Relaxed crystal structures

Gd2Ru5B4 (Fmmm), relaxed in r2SCAN:
{"group": "Fmmm", "cell": {"a": 5.509, "b": 9.537, "c": 11.535}, "sites": [["Gd", "8i", 0, 0, 0.3589], ["Ru", "4a", 0, 0, 0], ["Ru", "8e", 0.25, 0.25, 0], ["Ru", "8f", 0.25, 0.25, 0.25], ["B", "16m", 0, 0.1657, 0.1313]]}

Sr2Ir5B4 (Fmmm), relaxed in r2SCAN:
{"group": "Fmmm", "cell": {"a": 5.562, "b": 10.105, "c": 11.299}, "sites": [["Sr", "8i", 0, 0, 0.3576], ["Ir", "4a", 0, 0, 0], ["Ir", "8e", 0.25, 0.25, 0], ["Ir", "8f", 0.25, 0.25, 0.25], ["B", "16m", 0, 0.1622, 0.1296]]}

Y2Ru5B4 (Fmmm), relaxed in r2SCAN:
{"group": "Fmmm", "cell": {"a": 5.493, "b": 9.488, "c": 11.52}, "sites": [["Y", "8i", 0, 0, 0.3591], ["Ru", "4a", 0, 0, 0], ["Ru", "8e", 0.25, 0.25, 0], ["Ru", "8f", 0.25, 0.25, 0.25], ["B", "16m", 0, 0.1651, 0.1314]]}

Y2Ru2Rh3B4 (Fmmm), relaxed in r2SCAN:
{"group": "Fmmm", "cell": {"a": 5.487, "b": 9.53, "c": 11.406}, "sites": [["Y", "8i", 0, 0, 0.3573], ["Rh", "4a", 0, 0, 0], ["Rh", "8e", 0.25, 0.25, 0], ["Ru", "8f", 0.25, 0.25, 0.25], ["B", "16m", 0, 0.161, 0.1338]]}

Y2Co3Ru2B4 (Fmmm), relaxed in PBE:
{"group": "Fmmm", "cell": {"a": 5.339, "b": 9.193, "c": 11.162}, "sites": [["Y", "8i", 0, 0, 0.3599], ["Co", "4a", 0, 0, 0], ["Co", "8e", 0.25, 0.25, 0], ["Ru", "8f", 0.25, 0.25, 0.25], ["B", "16m", 0, 0.1585, 0.1248]]}

La2Ru5B4 (Fmmm), relaxed in r2SCAN:
{"group": "Fmmm", "cell": {"a": 5.581, "b": 9.789, "c": 11.578}, "sites": [["La", "8i", 0, 0, 0.359], ["Ru", "4a", 0, 0, 0], ["Ru", "8e", 0.25, 0.25, 0], ["Ru", "8f", 0.25, 0.25, 0.25], ["B", "16m", 0, 0.1704, 0.1287]]}

Lu2Ru5B4 (Fmmm), relaxed in r2SCAN:
{"group": "Fmmm", "cell": {"a": 5.46, "b": 9.356, "c": 11.497}, "sites": [["Lu", "8i", 0, 0, 0.3609], ["Ru", "4a", 0, 0, 0], ["Ru", "8e", 0.25, 0.25, 0], ["Ru", "8f", 0.25, 0.25, 0.25], ["B", "16m", 0, 0.1629, 0.1325]]}

Y2Os5B4 (Fmmm), relaxed in r2SCAN:
{"group": "Fmmm", "cell": {"a": 5.452, "b": 9.656, "c": 11.582}, "sites": [["Y", "8i", 0, 0, 0.3601], ["Os", "4a", 0, 0, 0], ["Os", "8e", 0.25, 0.25, 0], ["Os", "8f", 0.25, 0.25, 0.25], ["B", "16m", 0, 0.1585, 0.1335]]}
